Relaxed structures: C2/m Ca3V2O8(100) on Cmc21 Si2N2O(110)

2 cells of Ca3V2O8(100) on 3 of Si2N2O(110), with [010] along [1-10]; the film is strained by +3.4% and −4.9% in the plane and +0.0% along its normal. The learned potential PET-MAD placed the film on the substrate, for up to three pairs of terminations. DFT then relaxed up to 6 Å on each side of the interface, with the rest of the substrate held and the rest of the film rigid, and the same atoms of each slab alone.

The interface (30 Ca, 48 N, 104 O, 48 Si and 20 V atoms), relaxed in r2SCAN+rVV10:
250
Lattice="0 5.2174 0 -14.5465 0 0 0 0 53.76" pbc="T T F"
N -13.819 2.259 7.054
N -8.97 2.259 7.054
N -4.121 2.259 7.054
Si -12.316 2.621 7.47
Si -7.467 2.621 7.47
Si -2.618 2.621 7.47
O -11.732 4.103 7.58
O -6.883 4.103 7.58
O -2.034 4.103 7.58
N -11.366 1.462 8.213
N -6.517 1.462 8.213
N -1.668 1.462 8.213
Si -14.519 1.683 8.454
Si -9.67 1.683 8.454
Si -4.821 1.683 8.454
Si -12.12 0.007 8.733
Si -7.272 0.007 8.733
Si -2.423 0.007 8.733
N -13.802 0.19 9.021
N -8.953 0.19 9.021
N -4.104 0.19 9.021
O -14.326 2.77 9.688
O -9.477 2.77 9.688
O -4.628 2.77 9.688
Si -9.701 4.314 10.139
Si -4.852 4.314 10.139
Si -0.003 4.314 10.139
N -11.379 4.71 10.197
N -6.53 4.71 10.197
N -1.681 4.71 10.197
N -13.799 4.506 11.678
N -8.95 4.506 11.678
N -4.102 4.506 11.678
Si -12.126 4.879 11.741
Si -7.277 4.879 11.741
Si -2.429 4.879 11.741
O -11.867 1.174 12.272
O -7.019 1.174 12.272
O -2.17 1.174 12.272
N -11.373 3.775 12.832
N -6.524 3.775 12.832
N -1.675 3.775 12.832
Si -9.699 4.005 13.148
Si -4.85 4.005 13.148
Si -0.001 4.005 13.148
Si -12.123 2.328 13.386
Si -7.274 2.328 13.386
Si -2.425 2.328 13.386
N -13.797 2.558 13.702
N -8.948 2.558 13.702
N -4.1 2.558 13.702
O -14.292 5.16 14.263
O -9.443 5.16 14.263
O -4.594 5.16 14.263
Si -9.699 1.455 14.798
Si -4.85 1.455 14.798
Si -0.001 1.455 14.798
N -11.373 1.84 14.863
N -6.524 1.84 14.863
N -1.675 1.84 14.863
N -13.797 1.605 16.34
N -8.948 1.605 16.34
N -4.1 1.605 16.34
Si -12.123 1.991 16.405
Si -7.274 1.991 16.405
Si -2.425 1.991 16.405
O -11.867 3.503 16.94
O -7.019 3.503 16.94
O -2.17 3.503 16.94
N -11.373 0.887 17.501
N -6.524 0.887 17.501
N -1.675 0.887 17.501
Si -9.699 1.118 17.817
Si -4.85 1.118 17.817
Si -0.001 1.118 17.817
Si -12.123 4.658 18.054
Si -7.274 4.658 18.054
Si -2.425 4.658 18.054
N -13.797 4.888 18.37
N -8.948 4.888 18.37
N -4.1 4.888 18.37
O -14.292 2.272 18.931
O -9.443 2.272 18.931
O -4.594 2.272 18.931
Si -9.691 3.78 19.453
Si -4.849 3.784 19.482
Si -0.015 3.787 19.464
N -11.365 4.149 19.508
N -6.523 4.194 19.549
N -1.687 4.172 19.538
N -8.93 3.903 20.996
N -4.112 3.931 21.033
N -13.805 3.984 20.997
Si -12.13 4.341 21.026
Si -7.253 4.327 21.115
Si -2.443 4.363 21.087
O -11.854 0.657 21.474
O -2.243 0.69 21.551
O -7.078 0.609 21.714
N -11.376 3.228 22.119
N -6.52 3.209 22.204
N -1.681 3.298 22.213
Si -9.697 3.358 22.409
Si -4.845 3.461 22.537
Si 0 3.505 22.486
Si -12.186 1.784 22.596
Si -2.36 1.774 22.77
Si -7.218 1.76 22.893
N -13.823 2.014 22.918
N -8.959 1.972 23.141
N -4.025 2.078 23.187
O -9.463 4.478 23.6
O -14.181 4.613 23.642
O -4.585 4.638 23.644
Si -9.822 0.794 24.034
N -11.454 1.259 24.033
Si -14.52 0.943 24.091
Si -4.917 0.943 24.161
N -1.579 1.311 24.187
N -6.494 1.414 24.354
O -13.648 1.212 25.512
O -9.815 0.676 25.657
O -4.157 0.924 25.666
Ca -2.475 2.749 25.722
Ca -9.995 3.352 25.712
V -11.889 0.777 25.852
O -11.992 4.386 26.272
O -1 4.148 26.904
O -6.298 4.886 26.918
V -4.672 5.107 27.033
O -11.588 1.865 27.136
Ca -6.574 2.512 27.214
O -4.044 3.523 27.212
O -8.661 3.717 27.391
O -1.594 1.636 27.54
Ca -13.805 2.686 27.484
O -8.427 1.365 27.831
V -1.029 0.121 28.124
O -4.431 0.829 28.403
V -8.637 5.065 28.467
O -13.952 0.368 28.606
Ca -10.261 2.433 29.101
Ca -3.067 2.566 29.232
O -10.214 5.04 29.194
O -2.012 4.856 29.436
O -5.737 2.819 29.657
O -12.842 2.903 29.678
O -7.512 4.886 29.72
Ca -12.291 5.205 30.16
O -1.038 2.482 30.307
Ca -5.273 5.162 30.296
O -8.509 2.438 30.488
V -14.046 2.603 30.929
V -6.898 2.607 30.932
O -10.784 1.426 31.386
O -3.511 1.426 31.386
Ca -8.768 0.012 31.758
Ca -1.495 0.012 31.758
O -13.797 1.144 31.757
O -6.524 1.144 31.757
O -11.021 4.112 31.756
O -3.748 4.112 31.756
O -14.027 3.829 32.125
O -6.753 3.829 32.125
V -10.742 2.643 32.575
V -3.469 2.643 32.575
O -9.21 2.613 33.294
O -1.937 2.613 33.294
Ca -12.568 5.211 33.464
Ca -5.295 5.211 33.464
O -11.981 2.455 33.757
O -4.708 2.455 33.757
O -7.744 0.188 34.016
O -0.47 0.188 34.016
Ca -14.429 2.65 34.305
Ca -7.156 2.65 34.305
O -10.513 0.046 34.471
O -3.24 0.046 34.471
V -8.985 0.003 35.196
V -1.712 0.003 35.196
O -12.971 4.035 35.646
O -5.698 4.035 35.646
O -13.208 1.503 36.016
O -5.935 1.503 36.016
Ca -10.955 2.621 36.018
Ca -3.682 2.621 36.018
O -8.71 3.753 36.017
O -1.437 3.753 36.017
O -8.94 1.22 36.385
O -1.667 1.22 36.385
V -12.929 0.034 36.835
V -5.656 0.034 36.835
O -11.397 0.004 37.554
O -4.124 0.004 37.554
Ca -7.482 2.603 37.723
Ca -0.208 2.603 37.723
O -14.168 5.064 38.016
O -6.895 5.064 38.016
O -9.931 2.797 38.276
O -2.657 2.797 38.276
Ca -9.343 0.042 38.565
Ca -2.069 0.042 38.565
O -12.7 2.655 38.73
O -5.427 2.655 38.73
V -11.172 2.612 39.456
V -3.898 2.612 39.456
O -7.885 1.426 39.905
O -0.611 1.426 39.905
Ca -13.142 0.012 40.278
Ca -5.869 0.012 40.278
O -10.897 1.144 40.276
O -3.624 1.144 40.276
O -8.122 4.112 40.275
O -0.849 4.112 40.275
O -11.127 3.829 40.644
O -3.854 3.829 40.644
V -7.842 2.643 41.094
V -0.569 2.643 41.094
O -13.568 2.691 41.737
O -6.295 2.691 41.737
Ca -9.632 5.214 42
Ca -2.359 5.214 42
O -9.074 2.332 42.277
O -1.801 2.332 42.277
O -12.103 0.379 42.619
O -4.829 0.379 42.619
Ca -11.517 2.69 42.717
Ca -4.243 2.69 42.717
O -7.556 5.115 43.008
O -0.282 5.115 43.008
V -13.329 0.009 43.79
V -6.055 0.009 43.79
O -10.145 4.076 44.033
O -2.871 4.076 44.033
Ca -8.019 2.714 44.407
Ca -0.746 2.714 44.407
O -12.966 3.675 44.416
O -5.693 3.675 44.416
O -13.395 1.215 44.981
O -6.122 1.215 44.981
O -9.915 1.478 45.152
O -2.641 1.478 45.152
V -9.83 4.972 45.496
V -2.557 4.972 45.496
Ca -11.765 2.51 45.992
Ca -4.492 2.51 45.992
O -8.336 4.384 45.957
O -1.063 4.384 45.957
O -11.018 4.548 46.625
O -3.744 4.548 46.625

The strained slab of C2/m Ca3V2O8(100) alone (30 Ca, 80 O and 20 V atoms), relaxed in r2SCAN+rVV10:
130
Lattice="0 5.2174 0 -14.5465 0 0 0 0 34.56" pbc="T T F"
O -10.899 0.764 6.692
O -3.626 0.764 6.692
Ca -10.143 2.805 7.277
Ca -2.869 2.805 7.277
O -13.589 0.907 7.354
O -6.315 0.907 7.354
V -12.09 0.333 7.814
V -4.816 0.333 7.814
O -12 3.823 8.147
O -4.727 3.823 8.147
O -8.532 4.088 8.313
O -1.259 4.088 8.313
O -8.957 1.633 8.886
O -1.684 1.633 8.886
Ca -13.899 2.588 8.903
Ca -6.625 2.588 8.903
O -11.788 1.223 9.279
O -4.515 1.222 9.279
V -8.597 0.076 9.504
V -1.324 0.076 9.504
O -14.371 0.173 10.296
O -7.098 0.173 10.296
Ca -10.392 2.609 10.577
Ca -3.118 2.609 10.577
O -9.823 4.92 10.676
O -2.55 4.92 10.676
O -12.839 2.966 11.032
O -5.566 2.966 11.032
Ca -12.288 0.082 11.291
Ca -5.015 0.082 11.291
O -8.342 2.627 11.557
O -1.068 2.626 11.557
V -14.07 2.655 12.214
V -6.797 2.655 12.214
O -10.79 1.464 12.653
O -3.517 1.464 12.653
Ca -8.775 0.05 13.025
Ca -1.501 0.05 13.025
O -13.803 1.182 13.024
O -6.53 1.182 13.024
O -11.028 4.149 13.023
O -3.754 4.149 13.023
O -14.033 3.867 13.392
O -6.76 3.867 13.392
V -10.748 2.68 13.842
V -3.475 2.68 13.842
O -9.216 2.651 14.561
O -1.943 2.651 14.561
Ca -12.575 0.031 14.731
Ca -5.301 0.031 14.731
O -11.988 2.493 15.023
O -4.715 2.493 15.023
O -7.75 0.226 15.283
O -0.477 0.226 15.283
Ca -14.435 2.688 15.572
Ca -7.162 2.688 15.572
O -10.52 0.084 15.738
O -3.246 0.084 15.738
V -8.991 0.041 16.463
V -1.718 0.041 16.463
O -12.977 4.073 16.913
O -5.704 4.073 16.913
O -13.215 1.541 17.283
O -5.941 1.541 17.283
Ca -10.961 2.658 17.285
Ca -3.688 2.658 17.285
O -8.717 3.791 17.284
O -1.444 3.791 17.284
O -8.947 1.258 17.651
O -1.673 1.258 17.651
V -12.935 0.072 18.102
V -5.662 0.072 18.102
O -11.403 0.042 18.821
O -4.13 0.042 18.821
Ca -7.488 2.64 18.99
Ca -0.215 2.64 18.99
O -14.175 5.102 19.283
O -6.901 5.102 19.283
O -9.937 2.835 19.543
O -2.664 2.835 19.543
Ca -9.349 0.079 19.832
Ca -2.076 0.079 19.832
O -12.707 2.693 19.997
O -5.433 2.693 19.997
V -11.178 2.65 20.723
V -3.905 2.65 20.723
O -7.891 1.464 21.172
O -0.618 1.464 21.172
Ca -13.148 0.05 21.545
Ca -5.875 0.05 21.545
O -10.904 1.182 21.543
O -3.631 1.182 21.543
O -8.128 4.149 21.542
O -0.855 4.149 21.542
O -11.133 3.867 21.911
O -3.86 3.867 21.911
V -7.849 2.68 22.361
V -0.576 2.68 22.361
O -13.575 2.728 23.004
O -6.301 2.728 23.004
Ca -9.639 0.034 23.267
Ca -2.365 0.034 23.267
O -9.081 2.37 23.544
O -1.808 2.37 23.544
O -12.109 0.417 23.886
O -4.836 0.417 23.886
Ca -11.523 2.727 23.984
Ca -4.25 2.727 23.984
O -7.562 5.152 24.274
O -0.289 5.152 24.274
V -13.335 0.046 25.057
V -6.062 0.046 25.057
O -10.151 4.114 25.3
O -2.878 4.114 25.3
Ca -8.026 2.751 25.674
Ca -0.752 2.751 25.674
O -12.973 3.713 25.683
O -5.699 3.713 25.683
O -13.402 1.253 26.248
O -6.128 1.253 26.248
O -9.921 1.515 26.419
O -2.648 1.515 26.419
V -9.836 5.01 26.763
V -2.563 5.01 26.763
O -8.342 4.422 27.224
O -1.069 4.422 27.224
Ca -11.772 2.548 27.259
Ca -4.498 2.548 27.259
O -11.024 4.585 27.892
O -3.751 4.585 27.892
